Relaxed structures from a DFT study of CH3CH2CH2C adsorbed on Al/Rh-terminated RhAl(110)

They can include metastable forms and reference structures, such as a clean host or a free molecule. Learned potentials proposed many of the starting structures, and made any amorphous part.

A slab (Al32C4H7Rh32), relaxed in rev-vdW-DF2 with the first 32 atoms held:
75
Lattice="10.3569 0 0 -3.4523 9.7646 0 0 0 25" pbc="T T F"
Rh 0.863 1.221 6
Al 3.452 1.221 6
Rh 6.042 1.221 6
Al 8.631 1.221 6
Al 0 3.662 6
Rh 2.589 3.662 6
Al 5.178 3.662 6
Rh 7.768 3.662 6
Rh -0.863 6.103 6
Al 1.726 6.103 6
Rh 4.315 6.103 6
Al 6.905 6.103 6
Al -1.726 8.544 6
Rh 0.863 8.544 6
Al 3.452 8.544 6
Rh 6.042 8.544 6
Al 0 0 8.114
Rh 2.589 0 8.114
Al 5.178 0 8.114
Rh 7.768 0 8.114
Rh -0.863 2.441 8.114
Al 1.726 2.441 8.114
Rh 4.315 2.441 8.114
Al 6.905 2.441 8.114
Al -1.726 4.882 8.114
Rh 0.863 4.882 8.114
Al 3.452 4.882 8.114
Rh 6.042 4.882 8.114
Rh -2.589 7.324 8.114
Al 0 7.324 8.114
Rh 2.589 7.324 8.114
Al 5.179 7.324 8.114
Rh 0.87 1.216 10.187
Al 3.441 1.205 10.23
Rh 6.018 1.23 10.202
Al 8.635 1.218 10.246
Rh 2.607 3.643 10.204
Al 0 3.662 10.242
Al 5.178 3.66 10.24
Rh 7.75 3.681 10.202
Rh -0.869 6.108 10.187
Al 1.722 6.106 10.247
Rh 4.34 6.092 10.203
Al 6.917 6.12 10.23
Rh 0.856 8.549 10.187
Al 3.452 8.544 10.242
Rh 6.048 8.54 10.186
Al -1.726 8.544 10.261
Rh -0.839 2.44 12.246
Rh 0.838 4.884 12.247
Rh 2.58 7.348 12.247
Rh 4.325 9.742 12.246
Rh 2.616 0.039 12.261
Rh 7.741 7.287 12.261
Al 7.003 2.371 12.421
Rh 4.377 2.528 12.376
Rh 5.979 4.794 12.369
Al 3.352 4.953 12.427
Al -0.004 7.327 12.424
Al -3.448 9.762 12.425
Al 5.194 0.025 12.482
Al 1.741 2.462 12.479
Al 8.614 4.861 12.476
Al 5.165 7.304 12.473
C 5.17 3.677 13.764
C 5.186 3.674 15.242
H 5.795 2.796 15.55
H 6.741 5.144 15.532
H 4.164 3.449 15.606
H 5.109 5.801 15.605
C 5.729 4.944 15.918
C 5.741 4.821 17.438
H 6.38 3.987 17.765
H 4.729 4.642 17.834
H 6.124 5.74 17.904

A slab (Al32C4H7Rh32), relaxed in rev-vdW-DF2 with the first 32 atoms held:
75
Lattice="10.3569 0 0 -3.4523 9.7646 0 0 0 25" pbc="T T F"
Rh 0.863 1.221 6
Al 3.452 1.221 6
Rh 6.042 1.221 6
Al 8.631 1.221 6
Al 0 3.662 6
Rh 2.589 3.662 6
Al 5.178 3.662 6
Rh 7.768 3.662 6
Rh -0.863 6.103 6
Al 1.726 6.103 6
Rh 4.315 6.103 6
Al 6.905 6.103 6
Al -1.726 8.544 6
Rh 0.863 8.544 6
Al 3.452 8.544 6
Rh 6.042 8.544 6
Al 0 0 8.114
Rh 2.589 0 8.114
Al 5.178 0 8.114
Rh 7.768 0 8.114
Rh -0.863 2.441 8.114
Al 1.726 2.441 8.114
Rh 4.315 2.441 8.114
Al 6.905 2.441 8.114
Al -1.726 4.882 8.114
Rh 0.863 4.882 8.114
Al 3.452 4.882 8.114
Rh 6.042 4.882 8.114
Rh -2.589 7.324 8.114
Al 0 7.324 8.114
Rh 2.589 7.324 8.114
Al 5.179 7.324 8.114
Rh 0.847 1.239 10.202
Al 3.453 1.221 10.242
Rh 6.06 1.201 10.203
Al 8.632 1.222 10.24
Al 0.011 3.677 10.23
Rh 2.582 3.667 10.187
Al 5.174 3.664 10.247
Rh 7.791 3.651 10.203
Rh -0.856 6.098 10.187
Rh 4.309 6.107 10.187
Al 6.905 6.103 10.242
Al -1.722 8.541 10.246
Rh 0.87 8.539 10.186
Al 3.441 8.527 10.23
Rh 6.017 8.554 10.202
Al 1.726 6.103 10.261
Rh 4.29 2.442 12.247
Rh 6.032 4.906 12.247
Rh -2.58 7.3 12.246
Rh -0.838 9.763 12.246
Rh 0.836 4.844 12.261
Rh 2.615 7.361 12.261
Rh 7.831 0.089 12.37
Rh 9.433 2.355 12.375
Al 6.805 2.513 12.426
Al 3.448 4.885 12.424
Al 0.004 7.32 12.424
Al -3.353 9.695 12.422
Al 5.193 0.02 12.473
Al 1.708 2.418 12.482
Al 8.616 4.86 12.479
Al 5.193 7.346 12.476
C 8.615 1.224 13.764
C 8.622 1.214 15.242
H 4.441 8.97 15.548
H 6.639 0.44 15.601
H 9.669 1.011 15.556
H 8.42 2.245 15.598
C 7.671 0.218 15.921
C 7.781 0.27 17.443
H 8.8 0.023 17.777
H 7.536 1.271 17.828
H 3.639 9.318 17.911

A slab (Al32C4H7Rh32), relaxed in rev-vdW-DF2 with the first 32 atoms held:
75
Lattice="10.3569 0 0 -3.4523 9.7646 0 0 0 25" pbc="T T F"
Rh 0.863 1.221 6
Al 3.452 1.221 6
Rh 6.042 1.221 6
Al 8.631 1.221 6
Al 0 3.662 6
Rh 2.589 3.662 6
Al 5.178 3.662 6
Rh 7.768 3.662 6
Rh -0.863 6.103 6
Al 1.726 6.103 6
Rh 4.315 6.103 6
Al 6.905 6.103 6
Al -1.726 8.544 6
Rh 0.863 8.544 6
Al 3.452 8.544 6
Rh 6.042 8.544 6
Al 0 0 8.114
Rh 2.589 0 8.114
Al 5.178 0 8.114
Rh 7.768 0 8.114
Rh -0.863 2.441 8.114
Al 1.726 2.441 8.114
Rh 4.315 2.441 8.114
Al 6.905 2.441 8.114
Al -1.726 4.882 8.114
Rh 0.863 4.882 8.114
Al 3.452 4.882 8.114
Rh 6.042 4.882 8.114
Rh -2.589 7.324 8.114
Al 0 7.324 8.114
Rh 2.589 7.324 8.114
Al 5.179 7.324 8.114
Rh 0.86 1.223 10.186
Al 3.452 1.229 10.239
Rh 6.041 1.219 10.188
Al 8.631 1.21 10.243
Rh 2.568 3.679 10.208
Al 5.169 3.659 10.24
Rh 7.767 3.655 10.192
Rh -0.862 6.102 10.161
Rh 4.317 6.103 10.184
Rh 0.864 8.547 10.193
Al 3.461 8.546 10.24
Rh 6.065 8.529 10.211
Al -0.004 3.67 10.26
Al 1.719 6.108 10.264
Al 6.912 6.1 10.26
Al -1.72 8.537 10.262
Rh 2.585 0.046 12.244
Rh 5.999 4.869 12.245
Rh 2.633 7.336 12.246
Rh 9.498 2.402 12.25
Rh 4.3 2.451 12.25
Rh 0.811 4.922 12.29
Rh -2.536 7.284 12.288
Rh 4.328 9.751 12.251
Al 5.195 0.026 12.445
Al 6.878 2.409 12.426
Al 1.723 2.477 12.423
Al 8.527 4.758 12.401
Al 3.416 4.885 12.444
Al 5.215 7.321 12.442
Al 0.1 7.468 12.437
Al 6.915 9.727 12.438
C -0.847 6.08 13.501
H -0.805 3.254 14.681
C -0.873 6.121 15.024
H 7.7 4.918 15.259
H -1.305 7.087 15.338
H 0.167 6.116 15.404
C -0.961 3.634 15.711
C -1.654 4.992 15.722
H 8.803 2.876 16.242
H 0.034 3.691 16.182
H -1.824 5.294 16.77

A slab (Al32C4H7Rh32), relaxed in rev-vdW-DF2 with the first 32 atoms held:
75
Lattice="10.3569 0 0 -3.4523 9.7646 0 0 0 25" pbc="T T F"
Rh 0.863 1.221 6
Al 3.452 1.221 6
Rh 6.042 1.221 6
Al 8.631 1.221 6
Al 0 3.662 6
Rh 2.589 3.662 6
Al 5.178 3.662 6
Rh 7.768 3.662 6
Rh -0.863 6.103 6
Al 1.726 6.103 6
Rh 4.315 6.103 6
Al 6.905 6.103 6
Al -1.726 8.544 6
Rh 0.863 8.544 6
Al 3.452 8.544 6
Rh 6.042 8.544 6
Al 0 0 8.114
Rh 2.589 0 8.114
Al 5.178 0 8.114
Rh 7.768 0 8.114
Rh -0.863 2.441 8.114
Al 1.726 2.441 8.114
Rh 4.315 2.441 8.114
Al 6.905 2.441 8.114
Al -1.726 4.882 8.114
Rh 0.863 4.882 8.114
Al 3.452 4.882 8.114
Rh 6.042 4.882 8.114
Rh -2.589 7.324 8.114
Al 0 7.324 8.114
Rh 2.589 7.324 8.114
Al 5.179 7.324 8.114
Rh 0.886 1.212 10.202
Al 3.463 1.237 10.23
Rh 6.035 1.226 10.187
Al 8.627 1.223 10.246
Al 0 3.662 10.242
Rh 2.596 3.657 10.187
Rh 7.761 3.666 10.186
Rh -0.887 6.114 10.204
Al 1.73 6.1 10.247
Rh 4.322 6.098 10.187
Al 6.893 6.086 10.23
Al -1.726 8.546 10.24
Al 3.452 8.544 10.243
Rh 6.059 8.524 10.202
Rh 0.846 8.563 10.204
Al 5.178 3.662 10.262
Rh 7.744 0.001 12.246
Rh 9.485 2.463 12.246
Rh 0.872 4.858 12.247
Rh 2.615 7.322 12.248
Rh 4.289 2.402 12.261
Rh 6.069 4.919 12.261
Al 10.259 0.07 12.42
Al 6.901 2.443 12.425
Al 3.457 4.879 12.424
Al 0.101 7.253 12.427
Rh -2.526 7.412 12.37
Rh -0.924 9.678 12.376
Al 1.711 2.416 12.482
Al -1.712 4.901 12.472
Al 5.197 7.346 12.478
Al 1.712 9.744 12.478
C -1.708 8.526 13.764
C -1.723 8.532 15.242
H 7.276 6.876 15.524
H -2.445 9.324 15.541
H -1.377 6.434 15.615
H -0.742 8.887 15.612
C -2.105 7.205 15.918
C -2.146 7.33 17.438
H -1.17 7.64 17.841
H 7.466 8.075 17.756
H 7.946 6.37 17.904

A slab (Al32C4H7Rh32), relaxed in rev-vdW-DF2 with the first 32 atoms held:
75
Lattice="10.3569 0 0 -3.4523 9.7646 0 0 0 25" pbc="T T F"
Rh 0.863 1.221 6
Al 3.452 1.221 6
Rh 6.042 1.221 6
Al 8.631 1.221 6
Al 0 3.662 6
Rh 2.589 3.662 6
Al 5.178 3.662 6
Rh 7.768 3.662 6
Rh -0.863 6.103 6
Al 1.726 6.103 6
Rh 4.315 6.103 6
Al 6.905 6.103 6
Al -1.726 8.544 6
Rh 0.863 8.544 6
Al 3.452 8.544 6
Rh 6.042 8.544 6
Al 0 0 8.114
Rh 2.589 0 8.114
Al 5.178 0 8.114
Rh 7.768 0 8.114
Rh -0.863 2.441 8.114
Al 1.726 2.441 8.114
Rh 4.315 2.441 8.114
Al 6.905 2.441 8.114
Al -1.726 4.882 8.114
Rh 0.863 4.882 8.114
Al 3.452 4.882 8.114
Rh 6.042 4.882 8.114
Rh -2.589 7.324 8.114
Al 0 7.324 8.114
Rh 2.589 7.324 8.114
Al 5.179 7.324 8.114
Rh 0.87 1.216 10.187
Rh 6.035 1.225 10.187
Al 8.631 1.221 10.242
Al 5.167 3.645 10.23
Al 0.004 3.658 10.247
Rh 2.596 3.656 10.187
Rh 7.743 3.673 10.203
Rh -0.88 6.121 10.203
Al 1.726 6.103 10.242
Rh 4.333 6.083 10.202
Al 6.905 6.105 10.24
Rh 0.857 8.549 10.187
Al 3.448 8.547 10.246
Rh 6.065 8.535 10.202
Al -1.715 8.56 10.23
Al 3.452 1.22 10.261
Rh 7.759 0.022 12.246
Rh -0.854 2.417 12.247
Rh 0.889 4.881 12.247
Rh 2.565 7.324 12.246
Rh 4.342 2.478 12.261
Rh -0.89 9.726 12.261
Al 5.175 0.002 12.425
Al 1.73 2.438 12.424
Al -1.625 4.812 12.425
Rh 6.105 4.971 12.371
Rh 7.708 7.237 12.374
Al 5.081 7.394 12.422
Al 6.919 2.461 12.473
Al 3.47 4.904 12.476
Al -0.015 7.302 12.479
Al 6.89 9.739 12.482
C 6.922 6.085 13.764
C 6.922 6.082 15.242
H 6.903 3.951 15.589
H 5.304 4.688 15.559
H 7.961 6.258 15.59
H 6.364 6.988 15.563
C 6.335 4.836 15.922
C 6.364 4.949 17.443
H 7.393 5.069 17.815
H 5.78 5.816 17.79
H 5.94 4.05 17.912
